Relaxed structures: Fm-3m RbI(100) on F-43m GaAs(110)

5 cells of RbI(100) on 6 of GaAs(110), with [031] along [001]; the film is strained by +3.6% and −2.3% in the plane and +0.2% along its normal. The learned potential PET-MAD placed the film on the substrate, for up to three pairs of terminations. DFT then relaxed up to 6 Å on each side of the interface, with the rest of the substrate held and the rest of the film rigid, and the same atoms of each slab alone.

The interface (72 As, 72 Ga, 25 I and 25 Rb atoms), relaxed in r2SCAN+rVV10:
194
Lattice="0 11.2994 0 -11.9848 0 0 0 0 53.76" pbc="T T F"
As -7.998 1.229 6.646
As -4.003 1.229 6.646
As -0.008 1.229 6.646
As -7.998 6.878 6.646
As -4.003 6.878 6.646
As -0.008 6.878 6.646
Ga -9.995 2.421 7.315
Ga -6 2.421 7.315
Ga -2.005 2.421 7.315
Ga -9.995 8.071 7.315
Ga -6 8.071 7.315
Ga -2.005 8.071 7.315
Ga -7.991 0.015 8.799
Ga -3.996 0.015 8.799
Ga -0.001 0.015 8.799
Ga -7.991 5.665 8.799
Ga -3.996 5.665 8.799
Ga -0.001 5.665 8.799
As -9.99 4.246 8.899
As -5.995 4.246 8.899
As -2 4.246 8.899
As -9.99 9.896 8.899
As -5.995 9.896 8.899
As -2 9.896 8.899
As -7.991 1.387 10.865
As -3.996 1.387 10.865
As -0.001 1.387 10.865
Ga -9.987 2.811 10.896
Ga -5.992 2.811 10.896
Ga -1.998 2.811 10.896
As -7.991 7.037 10.865
As -3.996 7.037 10.865
As -0.001 7.037 10.865
Ga -9.987 8.46 10.896
Ga -5.992 8.46 10.896
Ga -1.998 8.46 10.896
Ga -7.99 0 12.878
Ga -3.995 0 12.878
Ga 0 0 12.878
As -9.987 4.237 12.878
As -5.992 4.237 12.878
As -1.997 4.237 12.878
Ga -7.99 5.65 12.878
Ga -3.995 5.65 12.878
Ga 0 5.65 12.878
As -9.987 9.887 12.878
As -5.992 9.887 12.878
As -1.997 9.887 12.878
As -7.99 1.412 14.876
As -3.995 1.412 14.876
As 0 1.412 14.876
Ga -9.987 2.825 14.876
Ga -5.992 2.825 14.876
Ga -1.997 2.825 14.876
As -7.99 7.062 14.876
As -3.995 7.062 14.876
As 0 7.062 14.876
Ga -9.987 8.475 14.876
Ga -5.992 8.475 14.876
Ga -1.997 8.475 14.876
Ga -7.99 0 16.873
Ga -3.995 0 16.873
Ga 0 0 16.873
As -9.987 4.237 16.873
As -5.992 4.237 16.873
As -1.997 4.237 16.873
Ga -7.99 5.65 16.873
Ga -3.995 5.65 16.873
Ga 0 5.65 16.873
As -9.987 9.887 16.873
As -5.992 9.887 16.873
As -1.997 9.887 16.873
As -7.99 1.412 18.871
As -3.995 1.412 18.871
As 0 1.412 18.871
Ga -9.987 2.825 18.871
Ga -5.992 2.825 18.871
Ga -1.997 2.825 18.871
As -7.99 7.062 18.871
As -3.995 7.062 18.871
As 0 7.062 18.871
Ga -9.987 8.475 18.871
Ga -5.992 8.475 18.871
Ga -1.997 8.475 18.871
Ga -7.99 0 20.868
Ga -3.995 0 20.868
Ga 0 0 20.868
As -9.987 4.237 20.868
As -5.992 4.237 20.868
As -1.997 4.237 20.868
Ga -7.99 5.65 20.868
Ga -3.995 5.65 20.868
Ga 0 5.65 20.868
As -9.987 9.887 20.868
As -5.992 9.887 20.868
As -1.997 9.887 20.868
As -7.99 1.412 22.866
As -3.995 1.412 22.866
As 0 1.412 22.866
Ga -9.987 2.825 22.866
Ga -5.992 2.825 22.866
Ga -1.997 2.825 22.866
As -7.99 7.062 22.866
As -3.995 7.062 22.866
As 0 7.062 22.866
Ga -9.987 8.475 22.866
Ga -5.992 8.475 22.866
Ga -1.997 8.475 22.866
Ga -7.992 5.644 24.845
Ga -7.995 11.275 24.839
Ga -3.996 11.281 24.838
Ga -0.002 11.286 24.843
As -9.986 4.219 24.884
As -5.993 4.226 24.871
As -1.991 4.23 24.871
Ga -3.992 5.643 24.852
Ga -11.977 5.652 24.877
As -9.995 9.859 24.885
As -5.991 9.863 24.881
As -1.999 9.859 24.881
As -7.997 1.413 26.832
As -3.996 1.438 26.816
As -0.002 1.438 26.834
As -7.987 7.1 26.84
Ga -6.012 2.838 26.909
Ga -9.984 2.856 26.948
Ga -2.001 2.855 26.913
As -0.005 7.032 26.909
As -3.986 7.056 26.877
Ga -10.019 8.475 26.938
Ga -5.97 8.497 26.942
Ga -1.971 8.48 26.935
Ga -8.018 5.243 28.365
Ga -4.022 5.199 28.443
Ga -11.979 10.909 28.4
Ga -7.975 10.908 28.43
Ga -3.962 10.925 28.393
Ga -0.018 5.403 28.751
As -6.045 4.033 29.071
As -2.021 4.02 29.051
As -9.983 4.057 29.08
As -9.977 9.724 29.072
As -5.952 9.737 29.097
As -1.989 9.713 29.071
I -0.101 6.529 31.315
Rb -3.925 7.769 32.141
Rb -6.133 0.811 32.414
Rb -1.24 3.073 32.41
Rb -8.332 5.115 32.352
I -9.694 1.785 32.517
Rb -11.005 9.8 32.48
I -4.726 4.274 32.647
I -7.507 8.617 32.568
I -2.6 11.084 32.586
I -8.593 5.269 36.045
I -3.687 7.564 35.992
I -6.143 0.773 36.1
Rb -9.719 1.846 36.121
I -1.299 3.05 36.092
Rb -0.16 6.409 36.14
Rb -7.317 8.654 36.118
I -10.967 9.761 36.112
Rb -2.565 10.973 36.15
Rb -4.932 4.178 36.161
Rb -6.136 0.752 39.757
I -9.732 1.882 39.757
Rb -1.342 3.011 39.757
I -4.938 4.142 39.757
Rb -8.533 5.271 39.757
I -0.144 6.401 39.757
Rb -3.739 7.531 39.757
I -7.335 8.661 39.757
Rb -10.93 9.791 39.757
I -2.541 10.921 39.757
I -6.142 0.752 43.417
Rb -9.721 1.889 43.424
I -1.348 3.012 43.417
Rb -4.927 4.149 43.424
I -8.539 5.272 43.417
Rb -0.133 6.409 43.424
I -3.745 7.532 43.417
Rb -7.324 8.668 43.424
I -10.936 9.792 43.417
Rb -2.53 10.928 43.424
Rb -6.136 0.752 47.064
I -9.732 1.881 47.09
Rb -1.342 3.011 47.064
I -4.938 4.14 47.09
Rb -8.533 5.271 47.064
I -0.144 6.4 47.09
Rb -3.739 7.531 47.064
I -7.335 8.66 47.09
Rb -10.93 9.791 47.064
I -2.541 10.92 47.09

The strained slab of Fm-3m RbI(100) alone (25 I and 25 Rb atoms), relaxed in r2SCAN+rVV10:
50
Lattice="0 11.2994 0 -11.9848 0 0 0 0 28" pbc="T T F"
Rb -6.141 0.747 6.717
I -9.74 1.884 6.667
Rb -1.347 3.004 6.721
I -4.947 4.142 6.67
Rb -8.539 5.271 6.713
I -0.152 6.399 6.66
Rb -3.74 7.525 6.71
I -7.34 8.659 6.668
Rb -10.931 9.79 6.723
I -2.545 10.915 6.671
Rb -9.731 1.873 10.341
Rb -4.939 4.133 10.341
Rb -0.143 6.392 10.329
Rb -7.333 8.652 10.34
Rb -2.543 10.913 10.342
I -6.14 0.745 10.353
I -1.345 3.005 10.355
I -8.537 5.265 10.351
I -3.74 7.523 10.351
I -10.932 9.784 10.355
Rb -6.138 0.74 14.007
I -9.734 1.869 14.007
Rb -1.344 2.999 14.007
I -4.94 4.129 14.007
Rb -8.535 5.259 14.007
I -0.146 6.389 14.007
Rb -3.741 7.519 14.007
I -7.337 8.649 14.007
Rb -10.932 9.779 14.007
I -2.543 10.909 14.007
I -6.144 0.74 17.667
Rb -9.723 1.877 17.674
I -1.35 3 17.667
Rb -4.929 4.136 17.674
I -8.541 5.26 17.667
Rb -0.135 6.396 17.674
I -3.747 7.52 17.667
Rb -7.326 8.656 17.674
I -10.938 9.78 17.667
Rb -2.532 10.916 17.674
Rb -6.138 0.739 21.314
I -9.734 1.868 21.34
Rb -1.344 2.999 21.314
I -4.94 4.128 21.34
Rb -8.535 5.259 21.314
I -0.146 6.388 21.34
Rb -3.741 7.519 21.314
I -7.337 8.648 21.34
Rb -10.932 9.779 21.314
I -2.543 10.908 21.34
